Relaxed structures: In0.5625Ga0.4375As/GaAs0.4375Sb0.5625 on InP(001)

Each layer is strained to the substrate's lattice, and an alloy is one quasirandom cell.

A superlattice of the two layers (As33Ga35In13Sb15), relaxed in r2SCAN:
96
Lattice="8.3226 0 0 0 8.3226 0 0 0 35.4936" pbc="T T T"
In 0 4.109 0.715
In 8.29 0.037 0.828
Ga 4.157 4.171 0.802
In 4.19 8.308 0.916
As 6.17 4.147 2.246
As 2.151 4.226 2.209
As 2.055 8.238 2.396
As 6.263 0.018 2.484
Ga 6.226 2.154 3.747
Ga 2.077 6.172 3.705
Ga 6.244 6.173 3.701
In 2.091 2.133 3.786
As 4.164 6.14 5.06
As 8.317 6.127 5.071
As 4.278 2.179 5.218
As 8.203 2.189 5.199
Ga 4.197 4.208 6.582
Ga 8.284 4.2 6.592
In 4.199 8.273 6.593
In 8.275 8.281 6.604
As 2.084 4.171 7.887
As 6.237 4.27 8.006
As 2.09 0.008 8.1
As 6.222 8.217 8.22
In 6.224 2.146 9.573
In 2.107 2.16 9.569
In 2.104 6.18 9.564
Ga 6.226 6.177 9.561
As 8.214 6.201 10.97
As 0.004 2.103 11.103
As 4.277 6.12 11.058
As 4.167 2.212 11.186
In 4.2 8.288 12.547
Ga 4.215 4.21 12.616
In 8.277 4.202 12.632
In 8.279 8.267 12.561
As 2.186 4.292 14.009
As 2.085 8.197 14.058
As 6.144 4.172 14.173
As 6.232 8.321 14.183
In 2.097 2.096 15.436
Ga 6.221 2.072 15.528
Ga 2.121 6.231 15.509
Ga 6.209 6.259 15.543
As 8.25 2.082 16.915
As 0.014 6.248 16.851
As 4.152 6.265 16.945
As 4.228 2.061 16.958
Ga 8.296 4.184 18.216
Ga 4.103 0.016 18.347
Ga 4.188 4.152 18.268
Ga 0.053 8.31 18.27
As 2.053 0.029 19.731
Sb 2.061 4.148 19.75
Sb 6.265 4.16 19.846
Sb 6.267 8.319 19.842
Ga 2.008 1.992 21.248
Ga 2.072 6.349 21.16
Ga 6.351 2.074 21.426
Ga 6.243 6.243 21.393
As 0.08 2.059 22.791
Sb 4.117 2.06 22.824
Sb 0.074 6.256 22.831
Sb 4.081 6.261 22.834
Ga 0.106 0.111 24.29
Ga 0.117 4.044 24.264
Ga 4.048 0.004 24.414
Ga 4.032 4.154 24.381
As 2.037 0.032 25.808
Sb 6.276 0.032 25.788
As 2.034 4.125 25.803
Sb 6.272 4.128 25.787
Ga 1.982 6.24 27.132
Ga 2.064 2.077 27.222
Ga 6.366 6.255 27.302
Ga 6.247 2.065 27.396
As 0.049 2.062 28.678
As 4.104 2.059 28.653
As 0.066 6.264 28.682
Sb 4.122 6.251 28.673
Ga 0.041 4.157 29.997
Ga 0.105 0.011 30.102
Ga 4.132 4.034 30.084
Ga 4.042 0.115 30.156
Sb 6.243 0.05 31.583
As 2.065 0.054 31.625
Sb 2.057 4.133 31.629
Sb 6.275 4.104 31.561
Ga 6.203 6.232 33.044
Ga 2.11 6.35 33.024
Ga 1.988 2.001 33.164
Ga 6.349 2.08 33.224
Sb 8.315 6.279 34.526
As 0.021 2.033 34.631
Sb 4.162 6.199 34.645
Sb 4.153 2.123 34.68
